Relaxed structures from a DFT study of an O vacancy near the interface of amorphous ZrO2 on amorphous SiO2

They can include metastable forms and reference structures, such as a clean host or a free molecule. Learned potentials proposed many of the starting structures, and made any amorphous part.

A reaction's end (HO149Si35Zr40, charge +1), relaxed in r2SCAN:
225
Lattice="11 0 0 0 11 0 0 0 24.5741" pbc="T T T"
Zr 8.057 7.348 0.105
Si 8.03 2.336 0.217
O 7.043 3.65 0.159
Zr 3.264 10.716 0.251
O 0.759 8.609 0.48
O 1.22 3.261 0.567
O 7.066 1.193 0.926
Zr 4.346 7.556 0.917
O 9.348 2.767 1.095
Zr 10.632 4.648 1.151
O 1.55 0.234 1.322
O 8.747 5.741 1.337
O 6.263 8.008 1.293
Zr 10.774 10.233 1.272
O 9.034 8.654 1.463
Zr 7.285 10.042 1.533
O 3.946 0.812 1.893
O 3.354 9.195 1.939
O 9.098 0.12 2.048
Zr 2.239 2.11 2.101
O 4.182 3.278 2.437
O 0.589 5.929 2.369
O 3.419 6.646 2.492
Zr 5.685 1.891 2.655
O 5.831 10.757 2.936
O 7.41 2.93 2.959
Zr 7.82 4.923 2.996
O 0.231 9.08 3.023
O 0.281 1.637 3.086
Zr 9.312 1.895 3.167
O 9.801 4.151 3.244
Zr 1.694 7.631 3.293
O 1.773 3.651 3.436
O 7.611 9.199 3.417
O 5.875 5.415 3.499
Zr 3.837 4.929 3.619
Zr 9.38 8.274 3.559
Zr 3.692 10.425 3.559
O 2.621 1.06 4.011
O 8.245 6.603 4.119
Zr 0.336 5.01 4.422
O 8.279 0.593 4.466
O 5.502 1.668 4.647
O 10.897 7.088 4.619
O 2.76 8.76 4.581
O 2.185 5.995 4.676
Zr 6.69 10.203 4.919
Zr 1.16 2.015 5.085
O 10.005 2.401 5.285
O 7.509 4.376 5.345
O 4.681 10.246 5.288
O 3.931 3.894 5.379
Zr 6.536 6.274 5.447
O 6.178 8.255 5.49
O 9.321 8.993 5.529
O 4.511 6.335 5.662
O 0.358 0.185 5.814
O 1.289 3.889 5.91
Zr 9.288 0.358 6.213
O 10.13 5.246 6.181
Zr 4.552 2.182 6.331
Zr 4.183 8.423 6.272
Zr 9.899 7.274 6.525
Zr 8.859 3.665 6.557
O 2.511 1.643 6.706
Zr 2.82 5.222 6.663
O 7.371 10.627 6.802
O 7.935 6.609 7.037
O 8.432 1.831 7.27
O 0.583 8.049 7.313
O 2.904 9.806 7.371
Zr 0.946 10.068 7.373
O 4.951 0.593 7.62
O 6.02 2.892 7.616
O 3.231 7.049 7.644
O 3.482 3.743 8.01
O 5.14 8.786 8.049
O 9.949 10.445 7.976
O 1.286 5.506 8.102
Zr 6.838 0.939 8.332
O 0.107 2.913 8.318
O 5.661 5.752 8.432
Zr 1.956 2.25 8.575
O 8.767 4.172 8.613
O 1.204 0.349 8.968
Zr 7.711 6.053 9.016
O 9.751 6.59 9.111
Zr 1.763 7.327 9.091
Zr 4.015 10.452 9.079
Zr 5.16 3.9 9.29
Zr 10.825 4.647 9.278
Zr 4.855 7.429 9.489
O 8.524 1.118 9.744
O 3.544 1.49 9.664
O 6.106 10.492 9.738
O 3.178 8.688 9.763
O 0.473 8.873 9.804
O 6.954 7.652 9.902
Zr 10.268 10.883 9.966
O 6.125 2.233 10.137
H 1.52 3.709 10.197
O 3.361 6.147 10.219
O 6.914 4.64 10.335
Zr 8.103 2.991 10.488
O 0.836 6.09 10.637
O 9.11 9.35 10.803
O 9.924 3.839 11.003
Zr 10.32 7.625 10.972
O 4.019 3.792 11.067
Zr 7.082 9.4 11.116
O 10.751 1.172 11.399
O 5.118 8.403 11.436
O 3.925 10.706 11.451
Zr 4.253 1.789 11.62
Zr 2.505 5.057 11.679
O 8.838 6.633 11.982
Si 4.184 9.385 12.348
O 7.404 10.921 12.321
O 8.263 2.375 12.54
O 2.528 2.102 12.573
O 0.354 7.753 12.639
Zr 10.388 2.629 12.658
O 5.696 1.828 12.994
O 7.209 8.218 13.149
O 2.928 8.716 13.118
Si 7.184 1.254 13.173
O 0.819 4.244 13.218
O 3.378 5.882 13.266
Si 8.336 7.053 13.439
O 5.2 9.805 13.583
Si 1.946 1.524 13.976
O 0.36 1.742 14.115
O 2.232 10.956 14.06
Si 0.044 7.644 14.206
O 7.709 5.839 14.305
Si 6.135 8.714 14.319
O 9.437 7.804 14.369
O 9.627 4.104 14.497
Si 2.318 9.42 14.466
Si 4.279 6.075 14.597
O 5.313 7.354 14.596
O 7.575 0.977 14.719
Si 0.231 4.636 14.705
O 5.051 4.657 14.818
O 0.42 6.218 14.867
O 0.897 8.806 14.921
O 2.775 2.291 15.118
Si 8.356 4.776 15.345
O 7.049 9.446 15.444
O 3.315 9.273 15.726
O 7.191 3.82 15.946
Si 7.704 10.894 15.908
O 3.442 6.315 15.979
O 0.667 3.952 16.09
Si 5.569 3.931 16.181
O 9.246 10.927 16.428
O 4.928 2.472 16.492
Si 3.367 2.035 16.593
O 9.115 5.486 16.57
O 3.044 0.526 17.039
O 0.3 1.476 17.089
O 6.883 0.339 17.219
Si 3.352 9.958 17.188
Si 0.886 2.981 17.373
O 5.058 4.849 17.434
Si 4.18 6.226 17.429
O 2.489 2.946 17.613
Si 10.002 0.678 17.664
O 5.28 7.389 17.668
O 4.812 9.906 17.782
Si 8.921 5.749 18.154
O 2.418 9.112 18.194
Si 6.186 10.43 18.343
O 7.608 6.596 18.369
O 9.133 1.826 18.45
O 3.075 6.493 18.581
O 0.144 3.498 18.722
O 10.196 6.571 18.679
O 7.012 9.084 18.721
Si 6.438 7.569 18.786
O 10.342 10.573 18.799
O 8.69 4.364 18.941
Si 9.657 3.127 19.28
Si 2.599 7.905 19.268
O 5.965 0.302 19.666
O 1.185 7.668 19.94
Si 10.656 7.243 20.068
O 5.926 7.156 20.271
Si 9.854 10.196 20.302
O 3.641 8.36 20.44
O 9.816 8.586 20.429
O 8.389 10.779 20.645
Si 6.974 0.511 20.895
O 9.619 2.897 20.894
O 7.154 2.097 21.061
O 10.47 6.145 21.256
Si 4.735 7.526 21.308
O 10.893 10.88 21.346
Si 8.322 2.857 21.87
O 3.984 6.217 21.897
O 6.271 10.923 22.219
O 7.782 4.322 22.288
O 5.41 8.435 22.494
O 1.059 7.47 22.739
Si 0.402 0.299 22.81
O 0.966 1.835 22.814
Si 10.691 6.542 22.815
O 2.584 4.064 22.959
O 5.183 4.157 22.958
Si 3.861 5.097 23.082
O 1.693 10.242 23.143
Si 6.112 9.703 23.234
O 8.546 2.04 23.27
O 9.443 7.415 23.314
Si 6.66 4.589 23.439
Si 1.958 2.769 23.718
Si 1.595 8.625 23.696
O 10.841 5.321 23.872
O 6.7 6.126 23.863
O 7.502 9.339 23.998
O 10.39 10.976 24.003
O 3.175 8.584 24.058
O 3.074 1.752 24.322
O 3.862 5.889 24.488
O 5.232 10.204 24.521

A reaction's end (HO149Si35Zr40, charge +1), relaxed in r2SCAN:
225
Lattice="11 0 0 0 11 0 0 0 24.5741" pbc="T T T"
O 7.035 3.692 0.117
Zr 8.046 7.373 0.096
Si 8.002 2.374 0.214
Zr 3.273 10.766 0.249
O 0.754 8.675 0.503
O 1.214 3.288 0.561
O 7.042 1.248 0.949
Zr 4.33 7.588 0.909
O 9.318 2.803 1.099
Zr 10.618 4.661 1.161
O 1.568 0.285 1.302
O 6.248 8.014 1.254
Zr 10.772 10.321 1.296
O 8.722 5.825 1.427
O 9.024 8.713 1.425
Zr 7.253 10.084 1.507
O 3.953 0.868 1.9
O 3.349 9.24 1.944
O 9.052 0.142 2.045
Zr 2.229 2.144 2.107
O 0.607 5.939 2.339
O 4.17 3.344 2.494
O 3.423 6.683 2.493
Zr 5.667 1.946 2.728
O 0.227 1.607 3.041
O 7.386 3.013 2.996
O 0.207 9.138 3.01
O 5.817 10.792 2.964
Zr 7.846 5 3.107
Zr 9.272 1.922 3.157
O 9.799 4.171 3.253
Zr 1.672 7.679 3.265
O 7.537 9.152 3.357
O 1.684 3.622 3.453
Zr 9.343 8.3 3.478
O 5.908 5.465 3.618
Zr 3.695 10.462 3.557
Zr 3.892 5.016 3.672
O 2.577 1.062 3.998
O 8.29 6.638 4.289
O 8.2 0.614 4.435
Zr 0.342 5.044 4.4
O 10.901 7.147 4.532
O 2.738 8.785 4.576
O 5.413 1.712 4.693
O 2.174 6.025 4.666
Zr 6.683 10.144 4.908
Zr 1.137 2.04 5.071
O 9.978 2.388 5.274
O 4.678 10.225 5.293
O 3.881 3.892 5.389
O 9.248 9.089 5.421
O 7.546 4.393 5.482
O 6.159 8.212 5.531
Zr 6.516 6.228 5.643
O 4.464 6.328 5.64
O 0.297 0.2 5.754
O 1.246 3.913 5.907
O 10.133 5.313 6.129
Zr 9.225 0.384 6.165
Zr 4.151 8.41 6.244
Zr 4.481 2.206 6.412
Zr 9.846 7.336 6.376
Zr 8.963 3.67 6.626
O 2.434 1.641 6.718
Zr 2.776 5.209 6.655
O 7.317 10.648 6.795
O 8.008 6.733 7.099
O 0.493 8.128 7.242
O 8.374 1.849 7.254
Zr 0.887 10.168 7.337
O 2.817 9.715 7.457
O 4.891 0.56 7.644
O 3.235 7.036 7.625
O 5.933 2.884 7.727
O 9.882 10.464 7.937
O 3.448 3.721 8.005
O 5.113 8.793 8.034
O 1.25 5.569 8.063
O 5.776 5.77 8.238
Zr 6.786 0.946 8.32
O 0.069 2.993 8.278
Zr 1.909 2.279 8.65
O 8.732 4.181 8.65
O 1.076 0.411 8.941
Zr 1.678 7.445 8.907
Zr 7.782 6.079 9.037
Zr 3.996 10.374 9.093
O 9.791 6.591 9.263
Zr 5.063 4.04 9.36
Zr 10.891 4.668 9.354
Zr 4.89 7.379 9.442
O 3.458 1.365 9.688
O 8.477 1.178 9.751
O 3.185 8.528 9.816
O 0.452 8.971 9.763
O 6.083 10.507 9.772
O 6.955 7.668 9.88
Zr 10.204 10.915 9.922
O 3.758 5.781 10.094
O 6.024 2.265 10.223
O 6.827 4.707 10.338
Zr 8.04 3.056 10.479
O 1.043 6.244 10.584
O 9.113 9.36 10.806
O 9.791 3.945 11.044
Zr 10.394 7.683 11.001
Zr 7.081 9.371 11.128
O 3.92 3.599 11.195
O 10.865 1.186 11.348
O 5.133 8.342 11.437
Zr 4.439 1.688 11.534
O 3.907 10.626 11.458
Zr 2.537 5.069 11.585
H 1.722 1.324 11.838
O 8.896 6.676 11.986
O 7.425 10.906 12.312
Si 4.195 9.31 12.354
O 2.354 1.699 12.492
O 8.289 2.358 12.517
Zr 10.426 2.687 12.569
O 0.381 7.746 12.707
O 5.737 1.784 13.034
Si 7.245 1.233 13.182
O 7.243 8.211 13.156
O 2.946 8.664 13.153
O 0.865 4.152 13.252
O 3.349 5.871 13.256
Si 8.371 7.048 13.445
O 5.218 9.771 13.567
Si 1.792 1.344 14.047
O 0.242 1.677 14.106
O 2.052 10.799 14.222
O 7.731 5.812 14.27
Si 0.061 7.558 14.265
Si 6.146 8.68 14.315
O 9.458 7.766 14.419
O 9.629 4.062 14.487
Si 2.344 9.272 14.543
Si 4.272 6.049 14.562
O 5.325 7.317 14.558
O 7.641 0.934 14.719
Si 0.236 4.543 14.72
O 5.058 4.637 14.77
O 0.408 6.116 14.886
O 2.769 2.193 14.991
O 0.976 8.609 15.063
Si 8.365 4.754 15.323
O 7.045 9.409 15.45
O 3.421 9.193 15.742
O 7.198 3.792 15.907
Si 7.707 10.853 15.913
O 3.465 6.291 15.964
O 0.642 3.852 16.106
Si 5.578 3.909 16.125
O 4.932 2.44 16.375
Si 3.388 1.979 16.485
O 9.233 10.854 16.474
O 9.091 5.479 16.561
O 3.106 0.471 16.947
O 0.328 1.378 17.096
O 6.831 0.313 17.184
Si 3.384 9.91 17.192
Si 0.908 2.886 17.377
O 5.064 4.8 17.396
Si 4.223 6.204 17.402
O 2.521 2.871 17.525
O 5.36 7.338 17.617
Si 10.019 0.606 17.686
O 4.79 9.849 17.903
Si 8.946 5.709 18.156
O 2.386 9.094 18.163
Si 6.2 10.399 18.345
O 9.166 1.765 18.469
O 7.643 6.542 18.463
O 3.136 6.503 18.564
O 0.208 3.396 18.747
O 10.226 6.526 18.681
O 7.061 9.061 18.674
Si 6.471 7.551 18.778
O 10.363 10.512 18.825
O 8.753 4.302 18.911
Si 2.608 7.898 19.247
Si 9.704 3.068 19.29
O 6.01 0.28 19.662
O 1.209 7.614 19.931
Si 10.678 7.205 20.071
O 5.911 7.198 20.258
Si 9.87 10.158 20.33
O 3.628 8.394 20.421
O 9.846 8.549 20.45
O 8.4 10.728 20.676
Si 7.002 0.498 20.899
O 9.653 2.872 20.907
O 7.194 2.084 21.033
O 10.493 6.127 21.276
Si 4.72 7.566 21.294
O 10.899 10.877 21.36
Si 8.34 2.853 21.864
O 3.964 6.258 21.882
O 7.79 4.323 22.241
O 6.264 10.957 22.224
O 5.388 8.475 22.483
Si 0.405 0.332 22.816
O 0.971 1.868 22.804
Si 10.683 6.57 22.826
O 1.047 7.503 22.767
O 5.184 4.198 22.908
O 2.579 4.104 22.956
Si 3.862 5.132 23.063
Si 6.103 9.729 23.229
O 1.695 10.28 23.151
O 8.533 2.051 23.276
O 9.434 7.45 23.302
Si 6.667 4.615 23.387
Si 1.96 2.803 23.712
Si 1.582 8.669 23.715
O 6.733 6.154 23.794
O 10.804 5.353 23.896
O 10.393 0.029 24.012
O 7.495 9.364 23.983
O 3.166 8.624 24.063
O 3.087 1.793 24.305
O 3.884 5.919 24.472
O 5.243 10.234 24.532

A reaction's end (HO149Si35Zr40, charge +1), relaxed in r2SCAN:
225
Lattice="11 0 0 0 11 0 0 0 24.5741" pbc="T T T"
O 7.008 3.619 0.117
Zr 8.021 7.333 0.073
Si 7.982 2.302 0.172
Zr 3.226 10.729 0.226
O 1.154 3.253 0.529
O 0.658 8.631 0.459
O 7.023 1.182 0.931
Zr 4.3 7.568 0.85
O 9.302 2.732 1.041
Zr 10.579 4.64 1.127
O 6.217 8.005 1.236
O 1.527 0.232 1.292
O 8.69 5.743 1.337
Zr 10.73 10.268 1.283
O 8.977 8.637 1.46
Zr 7.24 10.021 1.527
O 3.928 0.823 1.864
O 3.331 9.21 1.934
O 9.028 0.095 2.061
Zr 2.203 2.113 2.05
O 0.531 5.953 2.332
O 4.16 3.299 2.412
O 3.389 6.654 2.431
Zr 5.652 1.897 2.632
O 0.208 1.596 3.005
O 7.366 2.954 2.954
Zr 7.787 4.959 3.023
O 0.196 9.09 3.002
O 5.792 10.74 2.955
Zr 9.25 1.891 3.14
O 9.765 4.133 3.199
Zr 1.677 7.653 3.253
O 1.658 3.612 3.366
O 7.545 9.162 3.411
O 5.867 5.452 3.499
Zr 3.887 4.975 3.579
Zr 9.341 8.288 3.569
Zr 3.705 10.43 3.553
O 2.601 1.058 3.977
O 8.249 6.597 4.182
Zr 0.292 5.037 4.358
O 8.232 0.589 4.479
O 5.449 1.638 4.625
O 2.184 5.986 4.604
O 10.93 7.139 4.616
O 2.79 8.737 4.558
Zr 6.68 10.169 4.941
Zr 1.095 2.048 4.977
O 9.936 2.389 5.264
O 3.832 3.807 5.278
O 7.436 4.368 5.37
O 4.653 10.237 5.362
O 6.169 8.219 5.529
O 9.226 9.009 5.527
O 0.271 0.177 5.563
Zr 6.582 6.238 5.626
O 4.5 6.268 5.625
O 1.221 3.888 5.831
O 10.031 5.238 6.022
Zr 9.263 0.372 6.21
Zr 4.193 8.323 6.244
Zr 4.438 2.128 6.268
Zr 8.837 3.676 6.544
Zr 9.957 7.3 6.505
Zr 2.767 5.182 6.556
O 2.327 1.475 6.676
O 7.35 10.639 6.83
O 8.04 6.694 7.102
O 0.406 8.519 7.246
Zr 1.232 10.583 7.212
O 8.421 1.845 7.318
O 2.79 9.39 7.44
O 5.919 2.86 7.487
O 1.04 5.845 7.662
O 3.333 6.85 7.727
O 4.68 0.69 7.847
O 3.447 3.718 7.864
O 10.375 10.897 8.013
O 5.081 8.736 8.069
O 5.855 5.715 8.249
O 0.428 3.003 8.306
Zr 6.763 0.988 8.36
O 8.925 4.259 8.556
Zr 1.622 7.639 8.645
Zr 2.207 2.315 8.795
O 2.08 0.314 9.041
Zr 10.974 4.733 9.147
Zr 7.826 6.099 9.141
O 9.867 6.731 9.112
Zr 4.022 10.221 9.12
Zr 5.233 3.918 9.242
Zr 4.795 7.206 9.483
O 6.114 10.476 9.66
O 8.507 0.984 9.766
O 3.117 8.403 9.833
O 6.815 7.627 9.894
O 6.301 2.281 9.964
O 0.442 8.972 9.969
Zr 10.155 10.736 10.007
O 3.79 2.542 10.117
O 6.971 4.611 10.297
O 3.957 5.521 10.332
O 1.109 6.225 10.254
Zr 8.202 2.934 10.521
O 9.06 9.183 10.823
O 10.079 3.867 10.894
Zr 10.485 7.541 10.991
Zr 7.031 9.394 11.056
O 0.012 1.03 11.156
O 5.02 8.494 11.399
O 4.006 10.846 11.378
O 8.721 6.463 11.526
Zr 2.436 5.502 11.901
Zr 4.051 1.909 11.98
Zr 0.32 2.771 12.022
Si 4.177 9.528 12.342
O 7.351 10.887 12.311
O 8.151 2.396 12.41
O 3.8 3.909 12.51
O 0.877 6.988 12.526
O 2.184 1.627 12.729
Si 8.349 6.905 13.032
O 7.228 8.117 12.976
O 2.754 9.224 13.042
Si 7.212 1.269 13.13
O 5.665 1.775 13.083
O 1.062 4.371 13.21
H 4.272 4.151 13.334
O 3.429 6.412 13.436
O 9.722 7.654 13.532
O 5.228 9.746 13.596
Si 0.226 7.157 14.019
O 7.82 5.806 14.064
Si 1.592 1.404 14.245
O 0.277 2.353 14.193
Si 6.304 8.717 14.24
O 1.19 10.867 14.422
Si 2.019 9.484 14.473
O 7.686 1.023 14.662
O 9.54 3.995 14.693
Si 0.188 4.194 14.721
O 4.904 4.778 14.842
Si 4.328 6.328 14.756
O 5.544 7.418 14.8
O 0.939 8.354 14.797
O 0.201 5.869 14.926
O 2.77 1.864 15.222
O 7.348 9.452 15.227
Si 8.336 4.87 15.303
O 3.112 9.544 15.642
Si 7.907 10.9 15.786
O 7.117 3.954 15.867
Si 5.526 3.97 16.141
O 0.71 3.847 16.235
O 3.561 6.548 16.173
O 4.971 2.464 16.341
O 9.45 10.913 16.303
O 8.796 5.833 16.523
Si 3.483 1.927 16.681
O 7.088 0.225 17.137
O 0.506 1.339 17.143
Si 3.518 9.917 17.153
O 5.082 9.648 17.314
O 3.382 0.5 17.395
Si 1.013 2.875 17.48
O 4.983 4.749 17.461
Si 10.143 0.576 17.62
O 2.626 2.906 17.639
Si 4.26 6.196 17.601
O 5.48 7.186 17.919
Si 8.979 5.756 18.127
Si 6.311 10.251 18.145
O 2.682 9.044 18.21
O 9.251 1.709 18.381
O 8.891 4.231 18.613
O 10.325 6.513 18.597
O 7.167 8.97 18.659
O 3.166 6.449 18.762
O 10.385 10.443 18.753
O 0.299 3.285 18.877
O 7.787 6.453 18.918
Si 6.605 7.493 19.018
Si 9.729 3.015 19.222
Si 2.677 7.896 19.354
O 5.923 0.099 19.464
O 1.201 7.742 19.905
Si 10.696 7.211 20.009
Si 9.826 10.123 20.248
O 9.798 8.514 20.387
O 6.018 7.321 20.513
O 8.345 10.702 20.524
O 3.647 8.379 20.574
Si 6.886 0.349 20.74
O 9.47 2.841 20.817
O 7.023 1.935 20.975
O 10.512 6.116 21.204
O 10.797 10.852 21.33
Si 4.718 7.523 21.445
Si 8.168 2.744 21.781
O 3.959 6.161 21.874
O 6.17 10.698 22.033
O 7.621 4.212 22.178
O 1.007 7.478 22.73
Si 0.319 0.296 22.786
O 0.891 1.831 22.769
Si 10.65 6.532 22.772
O 5.297 8.32 22.755
O 2.501 4.059 22.923
O 5.096 4.106 22.993
Si 3.792 5.064 23.073
O 1.615 10.252 23.112
O 8.422 1.968 23.205
O 9.378 7.388 23.245
Si 6.069 9.671 23.248
Si 6.596 4.538 23.399
Si 1.879 2.761 23.678
Si 1.505 8.652 23.685
O 10.78 5.32 23.848
O 6.701 6.074 23.814
O 10.33 0.001 24.006
O 7.48 9.358 23.987
O 3.08 8.623 24.069
O 3.009 1.76 24.289
O 3.79 5.891 24.457
O 5.211 10.277 24.499

A reaction's end (HO149Si35Zr40, charge +1), relaxed in r2SCAN:
225
Lattice="11 0 0 0 11 0 0 0 24.5741" pbc="T T T"
O 7.026 3.651 0.123
Zr 8.044 7.353 0.082
Si 8.016 2.341 0.183
Zr 3.25 10.715 0.236
O 1.187 3.262 0.549
O 0.737 8.609 0.469
O 7.06 1.202 0.911
Zr 4.335 7.555 0.908
O 9.331 2.78 1.063
Zr 10.616 4.659 1.139
O 1.545 0.228 1.314
O 8.732 5.749 1.314
O 6.252 8.009 1.275
Zr 10.762 10.236 1.257
O 9.027 8.654 1.455
Zr 7.288 10.053 1.527
O 3.949 0.819 1.866
O 3.352 9.199 1.932
O 9.092 0.132 2.037
Zr 2.239 2.117 2.063
O 4.172 3.287 2.422
O 0.573 5.943 2.369
O 3.411 6.661 2.497
Zr 5.68 1.898 2.629
O 7.401 2.942 2.934
O 5.837 10.774 2.928
O 0.27 1.674 3.04
Zr 7.801 4.934 2.965
O 0.221 9.089 3.013
Zr 9.305 1.917 3.144
O 9.787 4.167 3.223
Zr 1.687 7.643 3.292
O 1.771 3.657 3.431
O 7.616 9.212 3.413
O 5.862 5.431 3.467
Zr 3.693 10.436 3.538
Zr 3.829 4.937 3.609
Zr 9.38 8.276 3.553
O 2.611 1.067 3.96
O 8.246 6.601 4.1
Zr 0.318 5.035 4.416
O 8.28 0.615 4.457
O 5.508 1.686 4.634
O 10.899 7.108 4.628
O 2.727 8.79 4.584
O 2.183 6.003 4.676
Zr 6.701 10.216 4.914
Zr 1.165 2.063 5.019
O 9.993 2.439 5.272
O 7.464 4.376 5.319
O 4.697 10.24 5.254
O 3.924 3.907 5.375
Zr 6.546 6.285 5.427
O 6.204 8.265 5.48
O 9.31 8.984 5.534
O 0.337 0.222 5.677
O 4.529 6.331 5.665
O 1.273 3.907 5.911
Zr 9.289 0.417 6.199
O 10.108 5.265 6.156
Zr 4.591 2.217 6.32
Zr 4.207 8.415 6.25
Zr 8.819 3.698 6.546
Zr 9.868 7.282 6.547
O 2.534 1.641 6.62
Zr 2.813 5.225 6.668
O 7.381 10.669 6.806
O 7.905 6.587 7.053
Zr 1.02 10.059 7.148
O 8.467 1.858 7.309
O 0.579 8.061 7.317
O 2.956 9.798 7.263
O 4.934 0.633 7.618
O 3.215 7.051 7.633
O 6.046 2.908 7.655
O 10.05 10.441 7.893
O 3.483 3.732 8.016
O 5.137 8.796 8.023
O 1.284 5.491 8.12
Zr 6.84 0.95 8.361
O 0.185 2.902 8.423
Zr 2 2.186 8.493
O 5.627 5.748 8.523
O 8.822 4.24 8.553
O 1.382 0.231 8.787
Zr 3.95 10.487 9.039
Zr 7.693 6.035 9.061
O 9.738 6.632 9.106
Zr 1.739 7.341 9.084
Zr 5.161 3.878 9.349
Zr 10.783 4.664 9.274
Zr 4.847 7.475 9.485
O 3.526 1.541 9.7
O 3.142 8.738 9.708
O 6.051 10.5 9.72
O 8.508 1.039 9.785
O 6.927 7.668 9.902
O 0.451 8.857 9.884
Zr 10.323 10.737 9.871
O 6.068 2.201 10.21
O 6.952 4.567 10.325
O 3.326 6.248 10.259
O 0.806 6.085 10.602
Zr 8.086 2.869 10.666
H 1.384 3.638 10.674
O 9.104 9.332 10.827
O 9.912 3.797 10.999
Zr 10.302 7.583 11.016
O 0.065 1.077 11.097
O 3.957 3.841 11.134
Zr 7.066 9.435 11.101
O 5.077 8.458 11.43
O 3.884 10.754 11.5
Zr 4.202 1.815 11.665
Zr 2.523 5.22 11.771
O 8.751 6.589 11.893
Zr 0.17 2.679 12.191
Si 4.158 9.419 12.374
O 7.295 10.901 12.37
O 2.347 2.069 12.586
O 8.146 2.356 12.567
O 0.386 7.514 12.672
O 5.595 1.791 13.056
O 7.167 8.199 13.103
O 2.862 8.76 13.092
Si 7.121 1.255 13.223
O 0.957 4.398 13.297
O 3.437 5.984 13.347
Si 8.259 6.99 13.363
O 5.149 9.783 13.641
O 0.273 1.855 14.008
Si 1.843 1.496 14.059
O 2.083 10.936 14.133
O 7.617 5.782 14.211
Si 0.005 7.544 14.233
O 9.392 7.708 14.28
Si 6.151 8.714 14.32
Si 2.226 9.387 14.464
O 9.633 4.226 14.608
Si 4.327 6.097 14.691
O 5.364 7.362 14.685
O 7.502 0.979 14.765
Si 0.224 4.633 14.773
O 5.046 4.647 14.87
O 0.793 8.789 14.876
O 0.413 6.213 15.04
O 2.76 2.231 15.138
Si 8.314 4.845 15.348
O 7.103 9.428 15.416
O 3.219 9.21 15.718
Si 7.724 10.875 15.907
O 7.209 3.818 15.959
O 0.695 3.897 16.13
O 3.526 6.325 16.095
Si 5.596 3.887 16.202
O 4.97 2.407 16.442
O 9.279 10.899 16.385
Si 3.42 1.977 16.595
O 8.85 5.756 16.571
O 3.155 0.466 17.056
O 0.365 1.4 17.066
O 6.924 0.271 17.247
Si 3.389 9.887 17.171
Si 0.942 2.907 17.388
O 5.057 4.725 17.5
Si 4.298 6.169 17.521
Si 10.051 0.613 17.629
O 2.546 2.876 17.623
O 5.528 7.201 17.714
O 4.888 9.725 17.663
Si 8.96 5.755 18.177
O 2.467 9.107 18.237
Si 6.2 10.326 18.319
O 9.186 1.743 18.432
O 10.329 6.477 18.63
O 3.236 6.529 18.687
O 0.228 3.372 18.769
O 8.784 4.267 18.753
O 7.067 9.03 18.756
O 10.374 10.5 18.763
O 7.795 6.565 18.874
Si 6.538 7.511 18.934
Si 9.703 3.054 19.241
Si 2.649 7.917 19.326
O 5.916 0.197 19.639
Si 10.697 7.191 20.031
O 1.227 7.622 19.95
Si 9.855 10.144 20.261
O 5.881 7.197 20.376
O 9.843 8.532 20.378
O 3.617 8.43 20.539
O 8.382 10.725 20.591
Si 6.958 0.444 20.841
O 9.582 2.885 20.857
O 7.133 2.033 21
O 10.479 6.116 21.238
O 10.867 10.849 21.326
Si 4.688 7.556 21.393
Si 8.277 2.823 21.818
O 3.915 6.242 21.938
O 7.719 4.285 22.223
O 6.268 10.879 22.183
O 5.377 8.416 22.604
O 1.038 7.474 22.728
Si 0.379 0.287 22.784
O 0.943 1.826 22.788
Si 10.674 6.542 22.791
O 5.145 4.165 22.945
O 2.547 4.067 22.954
Si 3.822 5.097 23.096
O 1.676 10.24 23.128
O 8.511 2.029 23.232
O 9.42 7.415 23.279
Si 6.105 9.713 23.255
Si 6.635 4.583 23.399
Si 1.92 2.766 23.699
Si 1.574 8.626 23.685
O 6.705 6.118 23.828
O 10.823 5.333 23.865
O 7.503 9.361 24.007
O 10.375 10.976 23.987
O 3.152 8.586 24.06
O 3.041 1.76 24.318
O 3.843 5.87 24.514
O 5.229 10.247 24.528
